Relaxed point defects in Y3CuSnS7 (P63)

Each is one defect in a periodic cell, named by the atoms that it adds and removes. Nearby atoms may have rearranged, and its site needn't be the most stable one. Unless it was free, the lattice is the bulk crystal's, which may come from another functional.

Cu in place of one S atom (Cu5S27Sn4Y12, charge +2, atomic moments summing to 0.7 μB), loosely relaxed in r2SCAN:
48
Lattice="9.7365 0 0 4.8682 8.432 0 0 0 12.5169" pbc="T T T"
S 4.977 6.295 0.298
S 7.842 1.076 0.478
S 1.894 1.239 0.497
Cu 0.053 0.062 0.624
S 7.75 4.871 1.35
S 9.971 7.682 1.453
S 4.842 2.766 1.848
S 10.894 3.827 1.963
Cu 8.897 3.07 2.657
Y 5.315 5.297 2.831
Sn 9.542 5.746 2.779
Y 6.709 0.959 2.965
Y 2.649 1.722 3.141
S 12.859 7.143 3.518
S 6.887 7.443 3.585
S 7.374 3.284 4.273
S 3.41 4.03 4.529
S 4.694 0.652 4.721
Cu 4.959 7.536 4.695
S 9.758 5.617 5.141
Sn 5.181 2.865 5.77
Y 12.102 6.729 6.146
Y 7.694 7.241 6.231
S 1.81 1.367 6.51
Y 9.372 3.104 6.452
S 7.761 0.977 6.703
S 5.042 6.323 6.678
Cu 9.786 0.106 7.024
S 11.502 4.491 7.77
S 7.779 4.844 7.845
S 9.944 7.839 7.786
S 4.819 2.897 8.228
Sn 9.778 5.727 8.893
Y 2.515 1.835 9.185
Y 6.877 1.345 9.251
Y 5.115 5.438 9.361
S 9.563 2.268 9.573
S 6.822 7.552 9.696
S 12.759 7.281 9.777
Cu 9.718 0.087 9.907
S 4.667 0.68 10.898
S 6.775 3.709 10.919
S 3.034 4.047 10.975
S 9.782 5.699 11.276
Sn 4.809 2.799 11.987
Y 9.444 3.082 12.173
Y 12.144 6.84 12.298
Y 7.625 7.245 12.282

Cu in place of one S atom (Cu5S27Sn4Y12, charge -4, atomic moments summing to 0.7 μB), loosely relaxed in r2SCAN:
48
Lattice="9.7365 0 0 4.8682 8.432 0 0 0 12.5169" pbc="T T T"
Y 9.662 2.906 0.061
S 7.925 0.895 0.426
S 1.911 1.215 0.499
S 5.419 6.072 0.56
Cu 5.003 8.252 0.667
S 10.098 7.853 1.478
S 11.769 4.608 1.656
S 4.703 2.728 1.956
Cu 7.095 5.483 2.1
Sn 9.581 5.6 2.386
Y 6.819 1.335 2.991
Y 4.387 5.209 3.076
Y 2.605 1.654 3.217
S 9.613 2.228 3.349
S 6.805 7.443 3.503
Cu 9.704 0.002 3.587
S 12.674 7.357 3.75
S 6.781 4.047 3.812
S 4.73 0.706 4.599
S 2.956 3.815 4.819
S 9.862 5.685 4.855
Sn 5.241 2.958 5.811
Y 9.782 3.155 6
Y 7.734 6.998 6.044
Y 11.99 6.727 6.312
S 1.874 1.098 6.659
S 7.846 1.139 6.667
S 4.933 6.202 6.691
Cu 4.856 8.41 6.833
S 7.791 4.564 7.33
S 9.841 7.732 7.597
S 11.459 4.408 7.724
S 4.805 2.777 8.383
Sn 9.53 5.552 8.961
Y 2.546 1.71 9.213
Y 6.991 1.413 9.261
Y 5.072 5.305 9.278
S 12.712 7.247 9.774
S 6.82 7.368 9.777
S 9.682 2.169 9.942
Cu 4.861 8.381 10.028
S 4.702 0.528 10.733
S 6.873 3.702 10.875
S 3.069 4.129 10.869
S 9.7 5.443 11.828
Sn 4.829 2.748 11.967
Y 7.884 7.323 12.304
Y 12.024 6.632 12.367

Cu in place of one Y atom (Cu5S28Sn4Y11, charge -2), relaxed in r2SCAN:
48
Lattice="9.7365 0 0 4.8682 8.432 0 0 0 12.5169" pbc="T T T"
S 2.05 1.157 0.436
S 5.033 6.313 0.361
Cu 9.824 0.16 0.498
S 7.735 0.889 0.543
S 11.693 4.472 1.641
S 7.716 4.753 1.592
S 9.957 7.647 1.557
S 4.911 2.799 1.89
Sn 9.752 5.469 2.586
Y 2.499 1.812 2.967
Y 5.161 5.448 2.961
Y 7.06 1.388 3.119
S 12.814 7.294 3.617
S 6.84 7.511 3.594
S 9.641 2.274 3.664
Cu 9.768 0.075 3.864
S 4.687 0.755 4.608
S 3.173 4.093 4.63
S 6.78 3.785 4.706
S 9.75 5.645 5.008
Sn 4.847 2.846 5.77
Y 12.117 6.679 6.15
Y 7.634 7.158 6.165
Y 9.475 3.086 6.277
S 7.75 0.991 6.589
S 1.883 1.247 6.744
S 5.014 6.285 6.752
Cu 9.747 0.059 6.906
S 9.944 7.766 7.738
S 11.472 4.458 7.781
S 7.831 4.826 7.82
S 4.833 2.833 8.153
Sn 9.775 5.694 8.98
Y 6.906 1.249 9.189
Y 2.493 1.756 9.383
Y 5.161 5.41 9.371
S 9.551 2.188 9.498
S 12.737 7.194 9.816
Cu 9.687 0.022 9.943
S 6.82 7.489 9.854
S 4.721 0.662 10.872
S 6.785 3.652 10.877
S 3.168 4.027 10.894
S 9.76 5.547 11.323
Cu 8.681 2.087 11.512
Sn 4.869 2.763 12.021
Y 12.082 6.651 12.47
Y 7.697 7.086 12.492

Cu in place of one Y atom (Cu5S28Sn4Y11, charge -1, atomic moments summing to 0.8 μB), loosely relaxed in r2SCAN:
48
Lattice="9.7365 0 0 4.8682 8.432 0 0 0 12.5169" pbc="T T T"
Cu 9.789 0.279 0.444
S 2.066 1.153 0.389
S 5.041 6.431 0.409
S 7.713 0.911 0.551
S 9.988 7.64 1.54
S 11.696 4.445 1.636
S 7.716 4.757 1.589
S 4.922 2.802 1.904
Sn 9.759 5.464 2.58
Y 2.502 1.825 2.983
Y 5.163 5.466 2.999
Y 7.049 1.388 3.194
S 9.639 2.279 3.638
S 12.821 7.302 3.612
S 6.848 7.528 3.579
Cu 9.777 0.085 3.875
S 4.662 0.753 4.625
S 3.157 4.092 4.637
S 6.774 3.791 4.717
S 9.749 5.649 4.997
Sn 4.837 2.851 5.776
Y 12.113 6.661 6.138
Y 7.642 7.172 6.157
Y 9.481 3.094 6.252
S 7.747 0.997 6.561
S 5.018 6.285 6.722
S 1.865 1.247 6.772
Cu 9.733 0.058 6.899
S 9.957 7.759 7.738
S 11.473 4.443 7.79
S 7.826 4.817 7.815
S 4.829 2.823 8.159
Sn 9.772 5.682 8.969
Y 6.889 1.207 9.144
Y 5.193 5.404 9.31
Y 2.495 1.757 9.395
S 9.541 2.171 9.56
S 12.752 7.176 9.82
S 6.826 7.477 9.849
Cu 9.69 0.007 9.949
S 4.723 0.628 10.867
S 6.802 3.572 10.894
S 3.233 4.058 10.906
S 9.757 5.499 11.313
Cu 8.592 2.209 11.56
Sn 4.857 2.707 12.045
Y 12.065 6.578 12.445
Y 7.744 7.068 12.476

Cu in place of one Sn atom (Cu5S28Sn3Y12, charge -3), relaxed in r2SCAN:
48
Lattice="9.7365 0 0 4.8682 8.432 0 0 0 12.5169" pbc="T T T"
Y 9.478 3.156 0.191
Y 11.984 6.654 0.206
Y 7.721 7.042 0.228
S 7.782 1.01 0.415
S 1.882 1.2 0.386
S 4.969 6.241 0.411
Cu 0.018 0.016 0.549
S 11.469 4.385 1.575
S 7.781 4.714 1.609
S 9.935 7.752 1.59
S 4.86 2.803 1.837
Cu 9.725 5.618 2.422
Y 2.467 1.849 2.93
Y 5.229 5.377 2.947
Y 6.913 1.227 2.952
S 6.851 7.498 3.447
S 9.56 2.177 3.469
S 12.792 7.187 3.484
Cu 4.867 8.424 3.66
S 4.659 0.705 4.602
S 6.781 3.671 4.636
S 3.161 4.039 4.605
S 9.738 5.625 4.829
Sn 4.851 2.793 5.772
Y 9.448 3.16 6.033
Y 11.985 6.611 6.017
Y 7.735 7.087 6.02
S 7.782 1.009 6.671
S 1.88 1.201 6.699
S 4.979 6.252 6.668
Cu 0.017 0.025 6.856
S 11.433 4.402 7.739
S 9.935 7.732 7.736
S 7.817 4.767 7.763
S 4.857 2.803 8.149
Sn 9.743 5.646 8.92
Y 7.035 1.309 9.308
Y 2.489 1.681 9.339
Y 5.114 5.442 9.307
S 9.617 2.192 9.927
S 12.729 7.219 9.949
S 6.838 7.43 9.95
Cu 14.591 8.413 10.091
S 4.737 0.703 10.827
S 6.774 3.727 10.847
S 3.148 3.994 10.815
S 9.744 5.626 11.321
Sn 4.872 2.801 11.967

Cu in place of one Sn atom (Cu5S28Sn3Y12, charge -2, atomic moments summing to 0.8 μB), loosely relaxed in r2SCAN:
48
Lattice="9.7365 0 0 4.8682 8.432 0 0 0 12.5169" pbc="T T T"
Y 9.464 3.094 0.053
Y 12.006 6.637 0.127
Y 7.721 7.097 0.083
S 7.768 0.965 0.436
S 1.846 1.201 0.401
S 4.99 6.209 0.444
Cu 4.875 8.408 0.559
S 11.382 4.367 1.56
S 7.914 4.795 1.564
S 9.91 7.734 1.559
S 4.877 2.84 1.855
Cu 9.782 5.668 2.543
Y 6.917 1.231 2.997
Y 2.461 1.839 2.963
Y 5.204 5.414 3.021
S 9.549 2.175 3.485
S 12.784 7.185 3.5
S 6.842 7.505 3.481
Cu 14.594 8.426 3.691
S 4.654 0.706 4.606
S 6.788 3.682 4.632
S 3.148 4.043 4.612
S 9.742 5.633 4.881
Sn 4.853 2.8 5.761
Y 9.459 3.137 6.058
Y 12.01 6.628 6.055
Y 7.722 7.103 6.051
S 7.778 1.001 6.665
S 1.869 1.212 6.69
S 4.99 6.249 6.662
Cu 0.015 0.021 6.854
S 11.451 4.399 7.745
S 9.943 7.746 7.748
S 7.818 4.762 7.763
S 4.861 2.803 8.143
Sn 9.751 5.645 8.895
Y 7.008 1.279 9.294
Y 2.486 1.711 9.314
Y 5.128 5.426 9.295
S 9.601 2.179 9.876
S 12.74 7.204 9.932
S 6.837 7.437 9.899
Cu 4.855 8.408 10.081
S 4.698 0.699 10.848
S 3.147 4.007 10.842
S 6.789 3.699 10.878
S 9.75 5.616 11.284
Sn 4.865 2.799 11.987

Sn in place of one S atom (Cu4S27Sn5Y12, charge -2), loosely relaxed in r2SCAN:
48
Lattice="9.7365 0 0 4.8682 8.432 0 0 0 12.5169" pbc="T T T"
S 7.817 0.938 0.223
S 4.929 6.259 0.221
S 1.871 1.209 0.62
Cu 4.887 8.41 0.63
Sn 7.588 4.447 1.526
S 10.013 7.758 1.476
S 11.778 4.617 1.582
S 4.807 2.755 1.828
Sn 9.798 5.607 2.647
Y 7.014 1.382 2.861
Y 4.735 5.424 2.878
Y 2.612 1.726 3.292
S 6.823 7.428 3.497
S 9.698 2.205 3.623
S 12.732 7.36 3.699
Cu 0.035 0.013 3.839
S 6.894 3.996 3.951
S 4.845 0.809 4.62
S 3.171 4.017 4.726
S 9.864 5.693 5.098
Sn 5.251 3.029 5.801
Y 7.626 7.056 6.057
Y 9.631 3.075 6.17
Y 12.094 6.785 6.276
S 1.907 1.178 6.635
S 7.807 1.084 6.748
S 5.007 6.259 6.752
Cu 0.028 0.037 6.857
S 7.799 4.673 7.707
S 11.47 4.436 7.82
S 9.828 7.767 7.784
S 4.763 2.754 8.326
Sn 9.669 5.628 8.889
Y 2.517 1.632 9.238
Y 6.893 1.335 9.33
Y 5.019 5.328 9.355
S 12.674 7.187 9.707
S 9.589 2.15 9.759
S 6.78 7.386 9.841
Cu 14.537 8.377 9.941
S 4.601 0.586 10.929
S 6.667 3.674 10.938
S 2.936 3.926 10.906
S 9.636 5.55 11.306
Sn 4.71 2.733 11.984
Y 12.022 6.698 12.336
Y 9.69 2.909 12.373
Y 7.62 7.195 12.484

Sn in place of one S atom (Cu4S27Sn5Y12, charge -1, atomic moments summing to 0.6 μB), relaxed in r2SCAN:
48
Lattice="9.7365 0 0 4.8682 8.432 0 0 0 12.5169" pbc="T T T"
S 7.854 0.946 0.275
S 5.035 6.226 0.265
S 1.88 1.219 0.595
Cu 4.918 8.387 0.643
S 10.03 7.772 1.457
Sn 7.592 4.385 1.606
S 11.748 4.61 1.573
S 4.782 2.737 1.847
Sn 9.802 5.651 2.658
Y 6.952 1.315 2.905
Y 4.672 5.4 2.92
Y 2.555 1.71 3.277
S 6.785 7.423 3.473
S 9.617 2.221 3.575
S 12.702 7.341 3.724
Cu 9.734 0.019 3.792
S 6.794 4.01 4.044
S 4.78 0.761 4.623
S 3.126 3.986 4.741
S 9.861 5.688 5.099
Sn 5.169 2.953 5.792
Y 7.614 7.046 6.045
Y 9.626 3.077 6.172
Y 12.087 6.781 6.315
S 1.889 1.182 6.597
S 7.799 1.089 6.725
S 5.003 6.253 6.735
Cu 0.019 0.031 6.839
S 7.797 4.675 7.72
S 11.472 4.439 7.827
S 9.821 7.771 7.791
S 4.797 2.778 8.299
Sn 9.669 5.632 8.888
Y 2.533 1.65 9.201
Y 6.93 1.346 9.316
Y 5.06 5.347 9.345
S 9.613 2.159 9.746
S 12.709 7.201 9.717
S 6.808 7.413 9.822
Cu 14.565 8.391 9.953
S 4.629 0.617 10.91
S 6.698 3.676 10.947
S 2.969 3.938 10.901
S 9.679 5.576 11.302
Sn 4.735 2.751 11.995
Y 9.729 2.929 12.337
Y 12.084 6.699 12.337
Y 7.694 7.273 12.423

Sn in place of one Y atom (Cu4S28Sn5Y11, charge +1), relaxed in r2SCAN:
48
Lattice="9.7365 0 0 4.8682 8.432 0 0 0 12.5169" pbc="T T T"
S 1.758 1.206 0.448
S 7.91 1.188 0.45
S 5.02 6.186 0.422
Cu 14.545 8.34 0.73
S 11.383 4.301 1.433
S 10.073 7.754 1.411
S 7.878 4.751 1.459
S 4.858 2.794 1.886
Sn 9.783 5.69 2.613
Y 2.492 1.737 3.039
Y 6.996 1.315 3.058
Y 5.126 5.362 3.06
S 6.878 7.418 3.464
S 9.603 2.133 3.596
S 12.757 7.188 3.55
Cu 4.886 8.36 3.722
S 4.679 0.671 4.615
S 6.791 3.689 4.644
S 3.122 4.022 4.608
S 9.761 5.628 4.987
Sn 4.845 2.785 5.74
Y 9.464 3.037 6.146
Y 7.638 7.146 6.129
Y 12.105 6.692 6.176
S 5.018 6.264 6.633
S 7.776 0.988 6.72
S 1.858 1.224 6.704
Cu 0.017 0.023 6.931
S 11.452 4.405 7.75
S 7.802 4.735 7.747
S 9.912 7.749 7.757
S 4.843 2.809 8.123
Sn 9.72 5.631 8.858
Y 6.923 1.306 9.298
Y 2.517 1.739 9.302
Y 5.142 5.405 9.251
S 12.76 7.22 9.8
S 6.825 7.469 9.81
S 9.605 2.215 9.964
Cu 9.718 0.012 10.063
S 4.665 0.686 10.905
S 6.738 3.716 10.859
S 3.122 4.034 10.877
S 9.706 5.597 11.258
Sn 4.851 2.813 12.022
Y 12.159 6.535 12.337
Sn 9.438 3.15 12.39
Y 7.629 7.195 12.43

Sn in place of one Cu atom (Cu3S28Sn5Y12, charge +3), loosely relaxed in r2SCAN:
48
Lattice="9.7365 0 0 4.8682 8.432 0 0 0 12.5169" pbc="T T T"
S 7.838 0.947 0.493
S 1.787 1.178 0.509
S 5.007 6.318 0.49
S 11.433 4.372 1.44
S 9.955 7.731 1.436
S 7.797 4.76 1.46
Sn 0.006 0.005 1.635
S 4.854 2.798 1.854
Sn 9.737 5.631 2.585
Y 6.833 1.3 3.104
Y 2.573 1.856 3.127
Y 5.218 5.268 3.103
S 9.564 2.142 3.471
S 12.789 7.19 3.471
S 6.835 7.484 3.476
Cu 4.856 8.396 4.192
S 4.638 0.684 4.634
S 3.172 4.071 4.63
S 6.824 3.655 4.66
S 9.742 5.616 4.963
Sn 4.868 2.796 5.783
Y 9.431 3.045 6.172
Y 12.098 6.647 6.161
Y 7.658 7.147 6.172
S 7.756 0.946 6.581
S 1.835 1.247 6.58
S 5.036 6.249 6.573
Cu 0.01 0.01 6.828
S 11.472 4.384 7.717
S 7.794 4.734 7.74
S 9.94 7.757 7.712
S 4.856 2.799 8.144
Sn 9.743 5.635 8.792
Y 6.959 1.26 9.21
Y 2.475 1.773 9.209
Y 5.167 5.398 9.208
S 9.571 2.175 9.732
S 6.839 7.471 9.73
S 12.769 7.191 9.759
Cu 14.593 8.416 9.908
S 4.651 0.677 10.882
S 6.809 3.682 10.909
S 3.137 4.049 10.886
S 9.742 5.625 11.17
Sn 4.858 2.794 11.977
Y 9.415 3.149 12.295
Y 12.028 6.581 12.303
Y 7.749 7.123 12.291

Sn in place of one Cu atom (Cu3S28Sn5Y12, charge +1), relaxed in r2SCAN:
48
Lattice="9.7365 0 0 4.8682 8.432 0 0 0 12.5169" pbc="T T T"
S 7.707 0.995 0.299
S 1.895 1.268 0.3
S 5.013 6.178 0.296
S 11.42 4.374 1.45
S 9.961 7.724 1.448
Sn 0.01 0.002 1.47
S 7.801 4.779 1.469
S 4.86 2.797 1.876
Sn 9.738 5.635 2.63
Y 6.928 1.291 3.05
Y 2.523 1.782 3.06
Y 5.17 5.342 3.053
S 9.595 2.211 3.624
S 12.725 7.181 3.618
S 6.863 7.43 3.615
Cu 14.586 8.409 4.152
S 4.676 0.688 4.601
S 6.795 3.681 4.628
S 3.15 4.026 4.601
S 9.747 5.62 5.013
Sn 4.862 2.791 5.746
Y 9.472 3.032 6.198
Y 12.096 6.686 6.196
Y 7.636 7.125 6.195
S 7.762 0.972 6.668
S 1.86 1.227 6.669
S 5.015 6.231 6.651
Cu 0.015 0.005 6.847
S 11.481 4.398 7.74
S 9.921 7.759 7.736
S 7.799 4.719 7.761
S 4.855 2.797 8.124
Sn 9.741 5.634 8.807
Y 6.959 1.282 9.265
Y 2.495 1.763 9.268
Y 5.154 5.391 9.258
S 9.576 2.184 9.733
S 6.844 7.462 9.732
S 12.764 7.191 9.751
Cu 4.859 8.418 9.871
S 4.669 0.687 10.867
S 6.791 3.685 10.876
S 3.144 4.033 10.861
S 9.745 5.623 11.186
Sn 4.858 2.797 12.008
Y 9.393 3.121 12.295
Y 12.057 6.586 12.303
Y 7.734 7.149 12.292

Sn in place of one Cu atom (Cu3S28Sn5Y12, charge +2, atomic moments summing to 0.8 μB), loosely relaxed in r2SCAN:
48
Lattice="9.7365 0 0 4.8682 8.432 0 0 0 12.5169" pbc="T T T"
S 7.77 0.975 0.4
S 1.84 1.219 0.417
S 5.008 6.237 0.392
S 11.427 4.378 1.448
S 9.957 7.726 1.444
S 7.803 4.771 1.469
Sn 4.874 8.428 1.5
S 4.858 2.797 1.874
Sn 9.739 5.636 2.616
Y 6.891 1.298 3.093
Y 2.546 1.811 3.112
Y 5.187 5.311 3.094
S 9.583 2.193 3.556
S 12.741 7.18 3.558
S 6.857 7.45 3.553
Cu 14.587 8.406 4.106
S 4.663 0.686 4.624
S 6.806 3.673 4.649
S 3.158 4.044 4.622
S 9.744 5.62 4.995
Sn 4.865 2.794 5.768
Y 9.455 3.038 6.175
Y 12.096 6.67 6.176
Y 7.644 7.134 6.177
S 7.759 0.963 6.621
S 1.848 1.236 6.619
S 5.023 6.24 6.61
Cu 0.012 0.007 6.823
S 11.477 4.39 7.728
S 9.927 7.759 7.726
S 7.795 4.723 7.75
S 4.856 2.798 8.137
Sn 9.741 5.633 8.795
Y 6.963 1.274 9.231
Y 2.486 1.766 9.229
Y 5.16 5.395 9.226
S 9.576 2.18 9.74
S 6.843 7.465 9.735
S 12.766 7.192 9.757
Cu 4.859 8.417 9.866
S 4.664 0.685 10.88
S 6.8 3.685 10.898
S 3.141 4.037 10.878
S 9.743 5.623 11.176
Sn 4.86 2.797 12.002
Y 9.406 3.141 12.305
Y 12.036 6.582 12.307
Y 7.747 7.131 12.298

One Cu vacancy (Cu7S56Sn8Y24, charge -1), relaxed in r2SCAN:
95
Lattice="9.7365 0 -6.2585 -9.7365 0 -6.2585 0 16.864 -6.2585" pbc="T T T"
Y 0.243 13.838 -15.838
S 1.958 15.876 -15.252
S -1.84 15.661 -15.246
S -0.177 9.138 -14.153
S 1.922 12.161 -14.165
S -1.741 12.47 -14.167
S 0.004 5.593 -13.766
S -4.895 14.071 -13.768
S 4.894 14.069 -13.769
Sn 0.003 11.264 -13.042
Y -0.225 2.949 -12.601
Y 2.371 6.684 -12.628
Y -2.103 7.123 -12.623
Y -5.132 11.48 -12.628
Y 4.61 11.487 -12.621
Y -2.513 15.145 -12.632
Y 7.291 15.199 -12.599
Y -7.07 15.584 -12.592
Y 2.75 15.565 -12.64
S 2.896 9.417 -12.111
S -3.022 9.646 -12.113
S 0.122 14.663 -12.083
Cu -4.859 8.433 -11.906
Cu 4.868 8.438 -11.905
S 1.755 4.404 -11.026
S -1.913 4.701 -11.025
S 0.186 7.719 -11.027
S -3.145 12.846 -11.034
S 6.612 12.854 -11.024
S -6.796 13.142 -11.017
S 2.954 13.163 -11.023
S -4.709 16.164 -11.03
S 5.041 16.172 -11.033
S 0.001 11.248 -10.655
Sn 0.006 5.603 -9.902
Sn -4.88 14.059 -9.896
Sn 4.873 14.067 -9.895
Y -2.744 1.308 -9.58
Y 2.499 1.73 -9.583
Y -4.587 5.381 -9.487
Y 5.123 5.383 -9.491
Y -7.619 9.732 -9.488
Y 2.103 9.722 -9.496
Y -2.358 10.17 -9.499
Y 7.368 10.177 -9.485
Y 0.252 13.829 -9.466
S -0.124 2.195 -8.989
S -6.701 7.216 -8.977
S 3.03 7.215 -8.971
S -2.886 7.452 -8.975
S 6.841 7.45 -8.974
S -4.997 10.626 -8.97
S 4.731 10.628 -8.98
S -1.84 15.646 -8.98
S 1.968 15.879 -8.972
Cu -4.861 8.426 -8.775
Cu 4.867 8.429 -8.775
Cu -0.004 16.862 -8.805
Cu -0.002 0 -8.713
S -5.011 0.685 -7.923
S 4.65 0.695 -7.918
S -2.944 3.695 -7.894
S 6.784 3.73 -7.896
S -6.584 4.04 -7.901
S 3.131 4.012 -7.902
S -0.181 9.153 -7.889
S 1.93 12.124 -7.906
S -1.756 12.445 -7.91
S 0.004 5.625 -7.518
Sn -4.876 2.779 -6.777
Sn 4.879 2.79 -6.779
Sn -0.004 11.282 -6.764
Y -0.257 3.03 -6.377
Y 2.376 6.678 -6.36
Y -2.103 7.143 -6.361
S 7.765 0.99 -5.876
S -7.884 1.22 -5.882
S 0.127 14.654 -5.874
S -1.969 0.986 -5.805
S 1.839 1.208 -5.814
S -4.728 6.241 -5.847
S 5.013 6.234 -5.842
S 2.904 9.41 -5.843
S -3.031 9.653 -5.838
Cu 0 -0.002 -5.621
S 1.732 4.403 -4.77
S -1.916 4.729 -4.771
S 0.191 7.725 -4.765
S -4.841 2.814 -4.392
S 4.844 2.817 -4.393
S -0.001 11.219 -4.382
Sn 0.002 5.615 -3.634
Y -2.758 1.296 -3.186
Y 2.507 1.726 -3.194
S -0.132 2.198 -2.72

Sn in place of one Y atom (Cu8S56Sn9Y23, charge -1), relaxed in r2SCAN:
96
Lattice="9.7365 0 -6.2585 -9.7365 0 -6.2585 0 16.864 -6.2585" pbc="T T T"
Y 0.264 13.826 -15.754
S -1.827 15.647 -15.233
S 1.976 15.869 -15.223
S -0.183 9.139 -14.153
S -1.736 12.459 -14.154
S 1.925 12.142 -14.149
S 0.012 5.702 -13.775
S -4.855 14.041 -13.777
S 4.874 14.045 -13.773
Sn 0.002 11.248 -13.03
Sn -0.299 2.988 -12.744
Y 2.366 6.679 -12.604
Y -2.109 7.122 -12.605
Y -5.124 11.464 -12.617
Y 4.614 11.466 -12.614
Y -2.494 15.114 -12.623
Y 7.248 15.104 -12.623
Y -6.976 15.536 -12.625
Y 2.763 15.56 -12.618
S 2.904 9.413 -12.097
S -3.028 9.645 -12.1
S 0.14 14.66 -12.104
Cu 0.023 0.003 -11.887
Cu -4.867 8.434 -11.882
Cu 4.877 8.433 -11.891
S -1.987 4.795 -10.96
S 0.192 7.719 -11.006
S -3.127 12.821 -11.026
S 6.609 12.826 -11.019
S -6.784 13.137 -11.013
S 2.945 13.135 -11.022
S -4.675 16.141 -11.032
S 5.046 16.144 -11.029
S 1.901 4.472 -10.928
S -0.001 11.234 -10.646
Sn 0.028 5.569 -9.924
Sn -4.86 14.037 -9.897
Sn 4.866 14.038 -9.902
Y -2.732 1.306 -9.501
Y 2.502 1.751 -9.5
Y -4.573 5.396 -9.482
Y 5.069 5.384 -9.514
Y -7.627 9.719 -9.482
Y 2.114 9.725 -9.491
Y -2.368 10.165 -9.489
Y 7.37 10.154 -9.481
Y 0.262 13.811 -9.491
S -6.703 7.217 -8.966
S 6.826 7.437 -8.971
S -5.003 10.637 -8.968
S 4.74 10.639 -8.971
S -1.84 15.617 -8.991
S 1.977 15.866 -8.988
S -0.127 2.201 -8.938
S 3.036 7.244 -8.932
S -2.901 7.482 -8.946
Cu -0.003 16.838 -8.852
Cu 0.01 0.001 -8.762
Cu -4.878 8.44 -8.753
Cu 4.875 8.443 -8.747
S -5.034 0.689 -7.922
S 4.677 0.695 -7.898
S -2.952 3.7 -7.871
S 6.765 3.719 -7.947
S -6.606 4.022 -7.908
S 3.128 4.02 -7.865
S -0.174 9.135 -7.894
S 1.923 12.135 -7.888
S -1.733 12.443 -7.894
S 0.003 5.617 -7.525
Sn -4.89 2.789 -6.777
Sn 4.889 2.807 -6.773
Sn 0.004 11.24 -6.758
Y -2.095 7.139 -6.357
Y -0.264 3.047 -6.327
Y 2.364 6.687 -6.346
S 7.735 0.896 -5.853
S -1.978 0.963 -5.867
S 1.849 1.211 -5.851
S -4.719 6.238 -5.862
S -7.815 1.139 -5.817
S 4.994 6.237 -5.831
S 2.899 9.42 -5.83
S -3.023 9.65 -5.834
S 0.143 14.648 -5.848
Cu 0.006 0.001 -5.657
S 1.731 4.416 -4.753
S -1.918 4.745 -4.761
S 0.189 7.747 -4.769
S -4.852 2.796 -4.395
S 4.875 2.804 -4.387
S 0 11.237 -4.376
Sn -0.002 5.643 -3.626
Y -2.773 1.263 -3.251
Y 2.502 1.732 -3.242
S -0.161 2.154 -2.862
